Relaxed surfaces of CaSnAs2 (R-3m)

Miller indices refer to the conventional cell with roughly a = 4.0 Å, c = 20.3 Å. A slab's termination, or an adsorbate's site, needn't be the most stable one. Unless it was free, the lattice is the bulk crystal's, which may come from another functional.

A (10-11) slab (20 As, 10 Ca and 10 Sn atoms), relaxed in r2SCAN+rVV10:
40
Lattice="4.0293 0 0 0 13.9722 0 0 0 32.2237" pbc="T T F"
Sn 0 10.057 7.537
As 2.015 11.705 8.253
Ca 0 13.609 9.088
Ca 2.015 7.315 9.207
As 2.015 1.729 9.62
As 0 9.091 10.095
As 0 5.356 10.309
Sn 0 2.824 10.863
Sn 2.015 10.867 11.007
As 2.015 5.689 11.678
As 0 12.536 11.799
Ca 2.015 0.493 12.624
Ca 0 7.691 12.681
As 0 2.541 13.444
As 2.015 9.685 13.511
Sn 2.015 4.371 14.396
Sn 0 11.36 14.486
As 0 6.151 15.193
As 2.015 13.116 15.305
Ca 0 1.162 16.112
Ca 2.015 8.148 16.112
As 2.015 3.18 16.919
As 0 10.145 17.031
Sn 0 4.936 17.738
Sn 2.015 11.925 17.828
As 2.015 6.611 18.713
As 0 13.755 18.78
Ca 0 8.605 19.543
Ca 2.015 1.831 19.6
As 0 3.76 20.425
As 2.015 10.607 20.546
Sn 2.015 5.429 21.217
Sn 0 13.472 21.36
As 0 10.94 21.915
As 0 7.206 22.129
As 2.015 0.595 22.604
Ca 2.015 8.981 23.017
Ca 0 2.687 23.136
As 2.015 4.591 23.971
Sn 0 6.239 24.687

A (10-11) slab (10 As, 5 Ca and 5 Sn atoms), relaxed in r2SCAN+rVV10 with the first 10 atoms held:
20
Lattice="4.0293 0 0 -2.0146 6.9861 0 0 0 31.3352" pbc="T T F"
As 2.015 5.508 11.839
Ca 2.015 0.581 12.671
As 0 2.64 13.503
Sn 2.015 4.365 14.391
As 0 6.089 15.28
Ca 0 1.162 16.112
As 2.015 3.221 16.944
Sn 0 4.945 17.832
As 2.015 6.67 18.721
Ca 2.015 1.743 19.553
Sn 2.015 3.288 7.587
As 0 4.916 8.453
Ca 2.015 6.947 9.218
As 2.015 2.019 10.041
Sn 0 3.796 10.963
As 0 3.666 20.558
Sn 2.015 6.661 21.402
As 2.015 4.106 21.878
As 2.015 0.257 23.099
Ca 0 2.356 23.195

A (10-17) slab (28 As, 14 Ca and 14 Sn atoms), relaxed in r2SCAN+rVV10:
56
Lattice="4.0293 0 0 0 21.3303 0 0 0 30.7968" pbc="T T F"
Sn 0 6.184 7.511
As 2.015 4.422 7.95
As 0 15.688 7.966
Ca 0 2.452 8.621
Ca 2.015 13.505 8.759
As 2.015 17.003 8.779
As 2.015 0.295 9.345
As 0 11.305 9.346
Sn 0 19.868 9.873
Sn 2.015 9.44 9.975
As 0 7.494 10.06
Ca 2.015 5.299 10.731
Ca 0 15.976 10.959
As 0 3.184 11.524
As 2.015 13.918 11.655
Sn 2.015 1.308 11.934
Sn 0 12.039 12.04
As 2.015 10.103 12.53
As 0 20.712 12.492
Ca 0 7.952 13.083
Ca 2.015 18.716 13.318
As 2.015 5.821 13.788
As 0 16.615 13.845
Sn 0 3.938 14.218
Sn 2.015 14.688 14.337
As 2.015 2.051 14.609
As 0 12.794 14.74
Ca 0 0 15.398
Ca 2.015 10.665 15.398
As 0 8.537 16.057
As 2.015 19.279 16.188
Sn 2.015 6.642 16.46
Sn 0 17.392 16.579
As 0 4.715 16.952
As 2.015 15.509 17.008
Ca 2.015 2.614 17.479
Ca 0 13.378 17.713
As 0 0.618 18.305
As 2.015 11.227 18.266
Sn 0 9.291 18.756
Sn 2.015 20.023 18.863
As 2.015 7.413 19.142
As 0 18.146 19.273
Ca 0 5.354 19.838
Ca 2.015 16.032 20.066
As 0 13.837 20.737
Sn 2.015 11.891 20.822
Sn 0 1.462 20.924
As 0 10.025 21.451
As 2.015 21.035 21.452
As 2.015 4.327 22.018
Ca 2.015 7.825 22.038
Ca 0 18.878 22.175
As 0 5.642 22.831
As 2.015 16.909 22.846
Sn 0 15.146 23.285

A (1 0 -1 10) slab (14 As, 7 Ca and 7 Sn atoms), relaxed in r2SCAN+rVV10 with the first 12 atoms held:
28
Lattice="4.0293 0 0 0 13.5183 0 0 0 28.5024" pbc="T T F"
As 2.015 9.479 11.809
As 0 2.546 12.102
Sn 2.015 0.754 12.844
Ca 0 7.513 12.844
As 0 12.481 13.587
As 2.015 5.548 13.88
Sn 0 3.757 14.623
Ca 2.015 10.516 14.623
As 2.015 1.965 15.365
As 0 8.551 15.658
Ca 0 0 16.401
Sn 2.015 6.759 16.401
Sn 0 4.964 7.649
As 2.015 3.279 8.298
Ca 0 1.485 9.244
Sn 2.015 8.16 9.385
As 0 6.442 10.077
As 2.015 13.011 10.296
Ca 2.015 4.507 10.97
Sn 0 11.363 11.223
As 0 4.982 17.128
As 2.015 11.646 17.537
Sn 0 9.828 17.945
Ca 2.015 3.19 18.161
As 2.015 8.074 18.913
Ca 0 6.097 19.843
As 0 2.759 20.533
As 2.015 4.111 21.103

A (10-14) slab (10 As, 5 Ca and 5 Sn atoms), relaxed in r2SCAN+rVV10:
20
Lattice="4.0293 0 0 0 8.3126 0 0 0 26.7771" pbc="T T F"
As 0 4.648 7.393
Ca 2.015 2.421 7.577
As 0 0.112 7.679
Sn 2.015 6.443 7.883
Ca 0 4.427 10.444
Sn 0 0.312 10.452
As 2.015 2.223 10.545
As 2.015 6.637 10.519
As 0 0.284 13.252
Sn 2.015 2.203 13.389
Ca 2.015 6.36 13.389
As 0 4.123 13.525
As 2.015 2.183 16.232
Sn 0 4.095 16.326
As 2.015 6.082 16.259
Ca 0 8.292 16.333
Sn 2.015 6.276 18.894
As 0 4.295 19.098
Ca 2.015 1.986 19.2
As 0 8.071 19.384
